Relaxed structures: Zn0.625Cd0.375S0.5625Se0.4375/AlAs0.6875P0.3125 on GaAs0.75P0.25(110)

Each layer is strained to the substrate's lattice, and an alloy is one quasirandom cell.

Bulk Zn0.625Cd0.375S0.5625Se0.4375, strained in its (110) plane (6 Cd, 9 S, 7 Se and 10 Zn atoms), relaxed in r2SCAN+rVV10:
32
Lattice="7.9154 0 0 0 11.194 0 0 0 8.1151" pbc="T T T"
Se 2.057 4.328 1.036
Cd 7.86 5.834 1.042
Se 5.936 9.708 1.031
Zn 4.006 5.754 1.133
Zn 0.013 11.135 1.132
Zn 3.929 11.078 1.071
Se 5.86 4.18 1.153
S 1.968 9.835 1.175
Se 4.056 1.253 3.071
S 7.793 1.27 3.076
Cd 1.923 2.739 3.099
Zn 5.972 2.732 3.109
S 3.957 7.073 3.078
S 0.016 7.265 3.086
Zn 5.905 8.403 3.111
Zn 2.024 8.452 3.06
S 5.843 4.191 4.923
S 1.972 9.841 4.923
S 2.078 4.332 5.038
Zn 3.992 5.633 4.955
Cd 7.878 5.677 5.027
S 5.934 9.728 5.043
Zn 3.983 11.011 5.022
Zn 7.876 11.067 4.967
Cd 2.005 2.819 7.033
Cd 5.909 2.81 7.041
S 7.831 7.158 7.048
Zn 5.952 8.469 7.018
Se 0.008 1.139 7.084
Se 3.947 1.097 7.084
Se 4.071 6.929 7.072
Cd 2.005 8.551 7.101

Bulk AlAs0.6875P0.3125, strained in its (110) plane (16 Al, 11 As and 5 P atoms), relaxed in r2SCAN+rVV10:
32
Lattice="7.9154 0 0 0 11.194 0 0 0 7.9235" pbc="T T T"
Al 3.958 5.647 0.941
Al 7.873 11.182 0.943
As 1.981 4.197 0.975
As 5.934 4.198 0.975
Al 0 5.619 0.988
As 1.977 9.794 0.976
P 5.938 9.792 0.975
Al 4 11.156 0.988
As 3.964 1.362 2.98
As 7.909 1.359 2.979
Al 1.982 2.786 2.971
Al 5.933 2.795 2.977
As 3.966 7.03 2.978
As 7.907 7.033 2.978
Al 1.975 8.443 3.014
Al 5.94 8.479 2.974
As 1.982 4.197 4.968
As 5.934 4.197 4.967
Al 3.964 5.638 5
Al 7.91 5.61 4.955
P 1.977 9.797 4.968
P 5.938 9.794 4.967
Al 3.96 11.121 4.956
Al 7.912 11.147 5
As 3.964 1.366 6.925
P 7.908 1.361 6.925
Al 1.936 2.74 6.933
Al 5.979 2.749 6.927
P 3.966 7.034 6.926
As 7.908 7.035 6.927
Al 2.021 8.398 6.892
Al 5.896 8.434 6.93

A superlattice of the two layers (32 Al, 22 As, 12 Cd, 10 P, 18 S, 14 Se and 20 Zn atoms), relaxed in r2SCAN:
128
Lattice="7.9154 0 0 0 11.194 0 0 0 32.0772" pbc="T T T"
Zn 3.99 5.761 0.944
Zn 3.906 11.12 0.943
Zn 0.037 0.014 0.958
Se 2.079 4.173 0.965
Cd 7.872 5.721 0.954
S 1.97 9.738 1.009
Se 5.94 9.718 1.023
Se 5.836 4.068 1.096
S 7.801 1.15 3.047
S 3.954 6.954 3.004
S 0.011 7.137 3.035
Zn 2.014 8.336 2.953
Se 4.049 1.111 3.076
Cd 1.936 2.612 3.071
Zn 5.961 2.593 3.068
Zn 5.904 8.287 3.06
S 1.967 9.703 4.841
S 5.843 4.083 4.861
Zn 3.99 5.53 4.895
Zn 7.875 10.935 4.926
S 2.075 4.228 4.99
Cd 7.875 5.58 5.004
S 5.938 9.587 5.014
Zn 3.983 10.864 5.016
Se 0.01 1.02 7.033
Cd 2.008 2.707 6.988
Cd 5.906 2.689 6.975
Se 4.072 6.807 7.026
S 7.834 7.026 7.049
Zn 5.958 8.34 7.001
Cd 2.006 8.426 7.037
Se 3.943 0.969 7.064
Se 2.056 4.197 9.125
Se 5.938 9.585 9.132
Se 5.857 4.041 9.22
Zn 4.007 5.624 9.199
Cd 7.856 5.705 9.17
S 1.964 9.706 9.239
Zn 0.013 11.016 9.195
Zn 3.927 10.954 9.174
S 7.803 1.134 11.15
S 3.956 6.961 11.14
Zn 2.018 8.337 11.136
Se 4.058 1.107 11.187
Cd 1.933 2.612 11.2
Zn 5.975 2.587 11.182
S 0.015 7.14 11.221
Zn 5.906 8.288 11.224
S 5.854 4.086 12.958
Zn 3.997 5.496 12.991
S 1.971 9.695 13.018
Zn 7.877 10.916 13.031
S 2.078 4.216 13.132
Zn 3.995 10.853 13.142
Cd 7.882 5.569 13.186
S 5.951 9.567 13.199
Se 3.971 1.102 15.119
Se 7.907 1.123 15.075
Se 4.082 6.854 15.104
Cd 5.924 2.877 15.191
Cd 1.97 8.438 15.233
Cd 1.997 2.84 15.258
S 7.795 6.963 15.312
Zn 5.964 8.464 15.323
Al 7.857 0 17.239
P 5.938 9.828 17.234
As 5.946 4.328 17.299
As 1.96 4.377 17.296
Al 3.972 5.706 17.264
Al 7.89 5.755 17.257
As 1.977 9.902 17.329
Al 4.017 11.181 17.253
As 3.966 1.482 19.184
As 7.904 1.469 19.211
Al 1.974 2.904 19.227
As 3.968 7.152 19.25
As 7.904 7.159 19.242
Al 5.938 2.906 19.26
Al 1.975 8.553 19.331
Al 5.938 8.592 19.257
Al 3.957 0.057 21.189
As 1.982 4.295 21.237
Al 7.911 5.709 21.203
P 5.933 9.923 21.231
Al 7.913 0.073 21.254
As 5.933 4.301 21.254
Al 3.962 5.741 21.265
P 1.98 9.922 21.263
As 3.963 1.478 23.173
P 7.908 1.471 23.19
Al 1.935 2.85 23.204
Al 5.978 2.859 23.214
P 3.966 7.145 23.188
As 7.908 7.152 23.164
Al 2.022 8.517 23.178
Al 5.895 8.55 23.185
Al 7.873 0.099 25.136
Al -0.001 5.735 25.145
Al 3.959 5.76 25.131
Al 4.001 0.073 25.161
As 1.98 4.315 25.158
As 5.936 4.312 25.183
As 1.978 9.903 25.192
P 5.938 9.902 25.154
As 3.968 1.489 27.143
Al 1.981 2.898 27.148
As 7.904 7.135 27.133
Al 5.941 8.586 27.148
As 7.907 1.475 27.173
Al 5.936 2.92 27.196
As 3.969 7.131 27.176
Al 1.974 8.543 27.228
Al 3.957 0.056 29.114
Al 0.001 5.711 29.107
P 5.931 9.93 29.12
Al 0.003 0.073 29.201
As 1.983 4.295 29.152
As 5.934 4.295 29.223
Al 3.957 5.744 29.207
P 1.987 9.924 29.17
As 0.013 7.218 30.982
Al 5.883 8.485 30.999
As 3.948 1.402 31.127
Al 1.952 2.783 31.069
Al 5.967 2.756 31.13
P 3.954 7.135 31.127
Al 2.037 8.532 31.092
P 0.013 1.427 31.161
